Relaxed point defects in Hf7TiO16 (P1)

Each is one defect in a periodic cell, named by the atoms that it adds and removes. Nearby atoms may have rearranged, and its site needn't be the most stable one. Unless it was free, the lattice is the bulk crystal's, which may come from another functional.

Ti in place of one O atom (Hf28O63Ti5, charge +3, atomic moments summing to 1 μB), loosely relaxed in r2SCAN:
96
Lattice="-7.1295 7.116 0.0012 0.0535 -0.0735 -10.4872 -10.5292 -3.6104 -5.2459" pbc="T T T"
O -14.121 1.528 -14.605
O -10.578 -2.087 -14.44
O -12.485 -0.337 -14.202
O -9.415 -0.037 -13.659
O -12.997 3.549 -13.63
Hf -8.865 -1.971 -13.063
Hf -12.479 1.557 -13.149
Hf -5.243 -1.852 -12.78
Hf -8.897 1.695 -12.807
O -10.824 2.299 -12.257
O -7.211 -1.286 -12.171
O -10.499 -1.922 -11.853
O -14.061 1.689 -11.758
O -7.056 1.696 -11.759
O -10.541 5.314 -11.821
O -12.161 -0.027 -11.535
O -5.155 0.014 -11.489
O -8.786 3.54 -11.531
O -15.886 3.51 -11.397
O -9.126 0.448 -11.014
O -5.537 3.858 -11.035
O -12.609 4.067 -11.035
Hf -14.023 -0.1 -10.489
Hf -7.036 -0.07 -10.482
Hf -0.492 0.047 -10.519
Hf -10.66 3.559 -10.533
Hf -7.304 3.231 -10.191
Ti -3.766 -0.114 -10.146
Ti -10.708 0.027 -10.144
Hf -14.274 3.443 -10.095
Ti -5.464 5.378 -9.807
O -11.273 1.815 -9.65
O -7.694 -1.718 -9.573
O -4.155 1.727 -9.609
O -7.501 5.324 -9.603
O -10.776 -1.81 -9.28
O -14.442 1.559 -9.219
O -10.812 5.223 -9.203
O -7.279 1.525 -9.106
O -5.475 -0.213 -8.901
O -12.579 -0.146 -8.944
O -9.046 3.378 -8.911
O -2.125 0.012 -8.719
O -16.132 3.456 -8.702
O -9.561 0.141 -8.458
O -13.002 3.583 -8.438
O -5.89 3.682 -8.436
Hf -9 -1.734 -7.917
Hf -12.526 1.645 -7.859
Hf -9.012 5.209 -7.9
Hf -5.412 1.653 -7.841
Hf -5.302 -1.822 -7.556
Hf -1.744 1.727 -7.572
Hf -8.847 1.788 -7.506
Hf -5.514 5.24 -7.064
O -10.806 2.316 -6.987
O -3.707 2.281 -6.989
O -7.271 -1.381 -6.938
O -7.405 5.879 -6.894
O -14.209 1.696 -6.667
O -10.628 -1.9 -6.624
O -10.57 5.341 -6.572
O -7.024 1.742 -6.536
O -12.226 0.035 -6.347
O -5.233 0.015 -6.301
O -8.722 3.569 -6.221
O -9.035 0.382 -5.888
O -2.044 0.471 -5.925
O -12.592 4.019 -5.819
O -5.617 3.782 -5.679
O -16.046 3.42 -5.581
Hf -7.073 -0.041 -5.266
Hf -10.604 3.51 -5.254
Hf -0.16 0.069 -5.164
Hf -3.682 -0.152 -4.934
Hf -10.688 -0.141 -4.916
Ti -7.264 3.368 -4.834
Ti -14.123 3.612 -4.813
O -7.664 -1.75 -4.266
O -11.197 1.794 -4.348
O -4.098 1.789 -4.314
O -7.588 5.3 -4.332
O -7.301 1.584 -3.944
O -10.832 5.136 -3.928
O -5.498 -0.196 -3.657
O -9.047 3.342 -3.676
O -2.191 0.02 -3.365
O -6.098 3.557 -3.15
Hf -5.484 1.65 -2.654
Hf -8.996 5.175 -2.677
Hf -1.89 1.817 -2.48
Hf -5.482 5.303 -2.424
O -3.806 2.402 -1.84
O -7.391 5.889 -1.695
O -2.353 0.632 -0.722
Hf -3.485 3.471 -0.107

Ti in place of one O atom (Hf28O63Ti5, charge +5, atomic moments summing to 0.9 μB), loosely relaxed in r2SCAN:
96
Lattice="-7.1295 7.116 0.0012 0.0535 -0.0735 -10.4872 -10.5292 -3.6104 -5.2459" pbc="T T T"
O -14.219 1.584 -14.447
O -16.226 3.244 -14.273
O -12.046 -0.216 -13.804
O -13.354 3.803 -13.755
O -9.356 -0.073 -13.721
Hf -8.626 -2.138 -13.232
Hf -12.651 2.057 -13.099
Hf -8.67 1.806 -12.959
Hf -5.212 -1.75 -12.775
O -10.594 -2.064 -12.497
O -10.741 1.858 -12.26
O -7.148 -1.321 -12.181
Ti -10.676 -0.135 -12.247
O -14.117 1.582 -11.779
O -7.04 1.647 -11.766
O -10.54 5.256 -11.759
O -8.816 3.444 -11.605
O -15.802 3.536 -11.614
O -5.121 -0.04 -11.457
O -12.529 3.633 -11.37
O -12.229 -0.371 -11.179
O -9.195 0.122 -11.015
O -2.016 0.345 -10.989
Hf -7.042 -0.127 -10.465
Hf -10.61 3.432 -10.507
Hf -3.767 3.514 -10.481
Ti -3.6 -0.289 -10.163
Hf -14.29 3.328 -10.174
Hf -7.264 3.323 -10.184
Ti -10.795 -0.113 -9.709
O -7.79 5.238 -9.667
O -7.57 -1.845 -9.578
O -11.256 1.76 -9.511
O -3.796 1.781 -9.364
O -10.869 5.072 -9.27
O -10.754 -2.009 -9.217
O -14.351 1.523 -9.14
O -7.285 1.491 -9.148
O -5.405 -0.21 -8.967
O -16.137 3.291 -8.997
O -9.103 3.248 -8.914
O -12.588 -0.219 -8.669
O -5.847 3.531 -8.577
O -2.39 -0.124 -8.527
O -12.981 3.55 -8.511
O -9.459 -0.022 -8.302
Hf -8.966 -1.991 -7.885
Hf -5.484 1.574 -7.893
Hf -9.002 5.106 -7.921
Hf -12.552 1.648 -7.787
Hf -2.239 1.642 -7.662
Hf -5.374 -1.808 -7.625
Hf -5.433 5.25 -7.597
Hf -8.807 1.717 -7.496
O -7.268 -1.216 -7.058
O -7.325 5.784 -7.048
O -3.917 2.338 -6.861
O -10.82 2.014 -6.747
O -10.659 5.267 -6.615
O -14.163 1.772 -6.535
O -6.987 1.808 -6.539
O -10.58 -1.833 -6.415
O -15.828 3.559 -6.361
O -5.215 0.009 -6.315
O -8.759 3.569 -6.297
O -12.448 -0.026 -6.089
O -2.036 0.458 -5.906
O -12.739 3.977 -5.858
O -8.987 0.545 -5.762
O -5.687 4.065 -5.783
Hf -0.073 -0.038 -5.375
Hf -7.073 -0.029 -5.291
Hf -10.603 3.64 -5.313
Hf -3.6 3.506 -5.153
Ti -14.314 3.448 -5.069
Hf -10.808 0.347 -5.039
Ti -7.204 3.489 -4.952
Hf -3.689 -0.108 -4.911
O -7.808 -1.782 -4.555
O -7.815 5.392 -4.449
O -4.193 1.808 -4.297
O -11.396 2.093 -4.27
O -7.276 1.656 -3.983
O -10.908 5.142 -3.91
O -5.566 -0.182 -3.662
O -9.09 3.395 -3.726
O -2.455 0.063 -3.174
O -6.09 3.616 -3.243
Hf -5.484 1.682 -2.658
Hf -9.04 5.234 -2.695
Hf -5.397 5.326 -2.392
Hf -1.912 1.75 -2.174
O -7.352 5.859 -1.79
O -3.863 2.295 -1.658
O -5.674 4.042 -0.667
Hf -7.185 6.977 -0.145
